Relaxed surfaces of WSi (P4/nmm)

Miller indices refer to the conventional cell with roughly a = 3.2 Å, c = 5.7 Å. A slab's termination, or an adsorbate's site, needn't be the most stable one. Unless it was free, the lattice is the bulk crystal's, which may come from another functional.

A (001) slab (6 Si and 6 W atoms), relaxed in r2SCAN:
12
Lattice="3.1681 0 0 0 3.1681 0 0 0 30.0771" pbc="T T F"
Si 2.376 2.376 7.495
W 0.792 0.792 8.608
W 2.376 2.376 10.281
Si 0.792 0.792 11.56
Si 2.376 2.376 12.956
W 0.792 0.792 14.195
W 2.376 2.376 15.882
Si 0.792 0.792 17.121
Si 2.376 2.376 18.517
W 0.792 0.792 19.796
W 2.376 2.376 21.469
Si 0.792 0.792 22.582

A (110) slab (14 Si and 14 W atoms), relaxed in r2SCAN:
28
Lattice="4.4804 0 0 0 5.5761 0 0 0 28.1812" pbc="T T F"
Si 2.24 2.041 7.265
Si 0 3.535 7.265
W 0 0.743 7.476
W 2.24 4.833 7.476
W 2.24 0.831 9.629
Si 0 2.13 9.582
Si 2.24 3.446 9.582
W 0 4.745 9.629
W 0 0.844 11.839
W 2.24 4.732 11.839
Si 2.24 2.097 11.865
Si 0 3.479 11.865
W 2.24 0.839 14.091
Si 0 2.089 14.091
Si 2.24 3.488 14.091
W 0 4.738 14.091
W 0 0.844 16.342
Si 2.24 2.097 16.316
Si 0 3.479 16.316
W 2.24 4.732 16.342
W 2.24 0.831 18.552
Si 0 2.13 18.599
Si 2.24 3.446 18.599
W 0 4.745 18.552
W 0 0.743 20.705
W 2.24 4.833 20.705
Si 2.24 2.041 20.916
Si 0 3.535 20.916

A (101) slab (12 Si and 12 W atoms), relaxed in r2SCAN:
24
Lattice="3.1681 0 0 0 6.4133 0 0 0 30.5775" pbc="T T F"
Si 2.376 0.694 7.501
W 0.792 5.177 8.201
W 2.376 3.043 8.683
Si 0.792 1.146 9.402
Si 2.376 5.537 10.126
W 0.792 3.596 10.861
W 2.376 1.381 11.451
Si 0.792 5.91 12.186
Si 2.376 3.924 12.877
W 0.792 2.052 13.642
W 2.376 6.222 14.182
Si 0.792 4.353 14.938
Si 2.376 2.366 15.64
W 0.792 0.497 16.396
W 2.376 4.668 16.936
Si 0.792 2.795 17.7
Si 2.376 0.81 18.392
W 0.792 5.339 19.127
W 2.376 3.123 19.717
Si 0.792 1.182 20.452
Si 2.376 5.574 21.176
W 0.792 3.677 21.895
W 2.376 1.542 22.376
Si 0.792 6.025 23.076

A (103) slab (14 Si and 14 W atoms), relaxed in r2SCAN:
28
Lattice="3.1681 0 0 0 11.0194 0 0 0 25.5637" pbc="T T F"
Si 0.792 1.3 7.509
W 2.376 3.194 7.74
W 0.792 5.222 8.401
Si 2.376 7.229 8.658
Si 0.792 9.414 8.944
W 2.376 0.384 9.251
W 0.792 2.58 9.899
Si 2.376 4.583 10.253
Si 0.792 6.639 10.593
W 2.376 8.641 10.8
W 0.792 10.863 11.45
Si 2.376 1.833 11.787
Si 0.792 3.895 12.228
W 2.376 5.894 12.504
W 0.792 8.125 13.06
Si 2.376 10.125 13.336
Si 0.792 1.167 13.776
W 2.376 3.157 14.114
W 0.792 5.378 14.764
Si 2.376 7.38 14.97
Si 0.792 9.437 15.311
W 2.376 0.42 15.664
W 0.792 2.616 16.312
Si 2.376 4.605 16.619
Si 0.792 6.79 16.906
W 2.376 8.797 17.163
W 0.792 10.825 17.824
Si 2.376 1.7 18.055
